Relaxed structures: I-42d CuGaS2(110) on Cc Cu2SnS3(010)

1 cell of CuGaS2(110) on 1 of Cu2SnS3(010), with [1-1-1] along [100]; the film is strained by +3.5% and +1.8% in the plane and −2.0% along its normal. The learned potential PET-MAD placed the film on the substrate, for up to three pairs of terminations. DFT then relaxed up to 6 Å on each side of the interface, with the rest of the substrate held and the rest of the film rigid, and the same atoms of each slab alone.

The interface (28 Cu, 12 Ga, 48 S and 8 Sn atoms), relaxed in r2SCAN+rVV10:
96
Lattice="6.6126 0 0 2.2248 6.2501 0 0 0 57.6" pbc="T T F"
S 6.773 2.388 7.109
S 4.476 5.657 7.052
Sn 4.722 3.402 7.729
Cu 0.351 0.284 7.784
S 7.672 5.451 9.023
Cu 5.477 6.211 9.047
Cu 7.722 3.141 9.054
S 3.245 2.287 9.252
Sn 2.301 6.194 10.933
S 6.593 2.453 10.976
Cu 4.387 3.19 11.031
S 4.591 5.476 11.04
Cu 3.283 0.071 12.937
S 3.483 2.352 12.975
S 7.705 5.59 13.036
Sn 1.195 3.088 13.071
S 4.395 5.463 14.739
Cu 0.053 0.058 14.882
Cu 4.472 3.183 14.853
S 6.589 2.338 14.997
S 3.286 2.465 16.7
Sn 5.614 6.213 16.665
Cu 7.702 3.196 16.799
S 7.902 5.477 16.761
Cu 6.589 0.071 18.669
S 6.789 2.352 18.707
Sn 4.502 3.088 18.804
S 4.399 5.59 18.768
S 7.702 5.463 20.471
Cu 3.36 0.058 20.615
Cu 1.166 3.183 20.586
S 3.283 2.338 20.73
S 6.592 2.465 22.433
Sn 2.308 6.213 22.398
Cu 4.396 3.196 22.532
S 4.595 5.477 22.494
Cu 3.287 0.071 24.399
S 3.488 2.343 24.421
Sn 1.205 3.072 24.534
S 7.697 5.576 24.503
S 4.394 5.451 26.191
Cu 0.064 0.072 26.332
Cu 4.436 3.179 26.313
S 6.556 2.351 26.446
Sn 3.251 0.133 28.117
S 3.331 2.532 28.2
Cu 1.134 3.136 28.229
S 7.8 5.455 28.188
Ga 6.583 0.032 30.095
S 6.581 2.347 30.071
Cu 4.409 3.136 30.097
S 4.356 5.446 30.149
Cu 3.284 0.037 31.946
S 3.261 2.346 31.931
Ga 7.696 3.137 31.92
S 7.671 5.462 31.921
Cu 6.58 0.029 33.757
S 6.562 2.347 33.767
Ga 4.386 3.141 33.77
S 4.363 5.462 33.766
Ga 3.265 0.015 35.602
S 3.255 2.339 35.607
Cu 7.699 3.153 35.607
S 7.671 5.47 35.596
Ga 6.573 0.015 37.441
S 6.562 2.34 37.435
Cu 4.392 3.154 37.438
S 4.365 5.471 37.448
Cu 3.28 0.028 39.283
S 3.252 2.345 39.272
Ga 7.684 3.14 39.278
S 7.674 5.464 39.283
Cu 6.586 0.029 41.114
S 6.559 2.346 41.124
Ga 4.379 3.14 41.117
S 4.368 5.465 41.111
S 7.671 5.47 42.948
Ga 3.265 0.015 42.954
S 3.255 2.339 42.959
Cu 7.699 3.153 42.959
Ga 6.573 0.015 44.793
S 6.562 2.34 44.787
Cu 4.392 3.154 44.79
S 4.365 5.471 44.8
S 3.263 2.354 46.613
Ga 7.688 3.116 46.636
S 7.663 5.443 46.628
Cu 3.275 0.039 46.679
S 6.532 2.296 48.455
Ga 4.394 3.186 48.469
S 4.285 5.489 48.484
Cu 8.597 6.192 48.607
Ga 3.699 0.16 49.748
Cu 1.355 3.393 49.784
S 3.305 2.331 50.274
S 7.695 5.452 50.564

The strained slab of I-42d CuGaS2(110) alone (12 Cu, 12 Ga and 24 S atoms), relaxed in r2SCAN+rVV10:
48
Lattice="6.6126 0 0 2.2248 6.2501 0 0 0 34.56" pbc="T T F"
S 4.388 5.454 6.917
S 6.6 2.331 7.192
Ga 0.38 0.157 7.72
Cu 4.646 3.394 7.672
Cu 5.304 6.212 8.859
S 3.224 2.303 9.024
Ga 7.692 3.177 9.002
S 7.585 5.482 8.994
Cu 6.563 0.033 10.803
Ga 4.383 3.119 10.848
S 4.354 5.444 10.843
S 6.567 2.354 10.862
Ga 3.261 0.015 12.683
S 3.251 2.339 12.688
Cu 7.694 3.153 12.688
S 7.666 5.47 12.677
Ga 6.568 0.015 14.522
S 6.557 2.34 14.516
Cu 4.387 3.154 14.519
S 4.36 5.471 14.529
Cu 3.276 0.028 16.364
S 3.248 2.345 16.353
Ga 7.679 3.14 16.359
S 7.669 5.465 16.364
Cu 6.581 0.029 18.195
S 6.554 2.346 18.205
Ga 4.374 3.14 18.198
S 4.363 5.465 18.192
Ga 3.261 0.015 20.035
S 3.251 2.339 20.04
Cu 7.694 3.153 20.04
S 7.666 5.47 20.029
Ga 6.568 0.015 21.874
S 6.557 2.34 21.868
Cu 4.387 3.154 21.871
S 4.36 5.471 21.881
S 3.259 2.354 23.694
Ga 7.683 3.116 23.717
S 7.658 5.443 23.709
Cu 3.27 0.039 23.76
S 6.527 2.296 25.536
Ga 4.39 3.186 25.55
S 4.28 5.489 25.565
Cu 8.592 6.192 25.688
Ga 3.694 0.16 26.829
Cu 1.351 3.393 26.865
S 3.3 2.331 27.355
S 7.69 5.452 27.645

The interface (28 Cu, 12 Ga, 48 S and 8 Sn atoms), relaxed in r2SCAN+rVV10:
96
Lattice="6.6126 0 0 2.2248 6.2501 0 0 0 60.48" pbc="T T F"
S 7.853 5.85 7.383
Cu 5.997 5.852 8.368
Sn 6.596 0.063 9.463
S 6.681 2.545 9.615
S 4.474 5.455 9.782
Cu 4.704 3.302 10.271
Cu 5.567 6.237 11.636
S 3.438 2.267 11.723
Sn 1.182 3.097 11.742
S 7.761 5.602 11.679
S 4.395 5.463 13.423
Cu 4.472 3.183 13.538
Cu 0.053 0.058 13.567
S 6.589 2.338 13.682
Sn 5.614 6.213 15.35
S 3.286 2.465 15.385
S 7.902 5.477 15.446
Cu 7.702 3.196 15.484
Cu 6.589 0.071 17.354
S 6.789 2.352 17.392
Sn 4.502 3.088 17.488
S 4.399 5.59 17.453
S 7.702 5.463 19.156
Cu 3.36 0.058 19.3
Cu 1.166 3.183 19.271
S 3.283 2.338 19.415
S 6.592 2.465 21.117
Sn 2.308 6.213 21.082
Cu 4.396 3.196 21.217
S 4.595 5.477 21.179
Cu 3.283 0.071 23.087
S 3.483 2.352 23.125
Sn 1.195 3.088 23.221
S 7.705 5.59 23.186
S 4.395 5.463 24.889
Cu 0.053 0.058 25.033
Cu 4.472 3.183 25.004
S 6.58 2.334 25.135
S 3.309 2.446 26.849
Sn 5.578 6.193 26.847
Cu 1.136 3.16 26.908
S 7.869 5.438 26.883
Cu 0.26 0.299 28.327
S 6.795 2.444 28.842
S 4.409 5.595 28.949
Sn 4.466 3.108 28.975
S 3.312 2.115 30.843
Cu 1.141 2.396 30.828
S 6.597 2.019 32.645
S 4.466 5.151 32.576
Ga 4.5 2.862 32.736
Cu 2.502 6.111 33.082
Ga 5.541 5.922 34.441
S 3.288 1.992 34.479
Cu 1.116 2.758 34.488
S 7.705 5.075 34.477
S 6.592 1.966 36.324
Cu 4.43 2.803 36.312
S 4.422 5.12 36.306
Ga 2.237 5.895 36.318
S 3.298 1.977 38.143
Ga 1.117 2.773 38.15
S 7.719 5.097 38.155
Cu 5.55 5.91 38.155
S 6.604 1.978 39.996
Ga 4.424 2.772 39.989
S 4.413 5.097 39.983
Cu 2.243 5.911 39.986
S 3.3 1.972 41.831
Cu 1.132 2.785 41.831
S 7.716 5.102 41.819
Ga 5.535 5.897 41.826
S 6.607 1.972 43.659
Cu 4.437 2.786 43.662
S 4.41 5.103 43.672
Ga 2.23 5.897 43.665
S 3.298 1.977 45.495
Ga 1.117 2.773 45.502
S 7.719 5.097 45.507
Cu 5.55 5.91 45.507
S 6.604 1.978 47.348
Ga 4.424 2.772 47.341
S 4.413 5.097 47.335
Cu 2.243 5.911 47.338
S 3.289 1.95 49.176
Cu 1.126 2.796 49.227
S 7.727 5.111 49.16
Ga 5.539 5.873 49.184
S 6.523 1.996 51.032
S 4.383 5.053 51.003
Ga 2.245 5.943 51.017
Cu 4.223 2.699 51.155
Ga 1.55 2.917 52.296
Cu 5.819 6.15 52.332
S 7.769 5.088 52.822
S 3.321 1.959 53.112
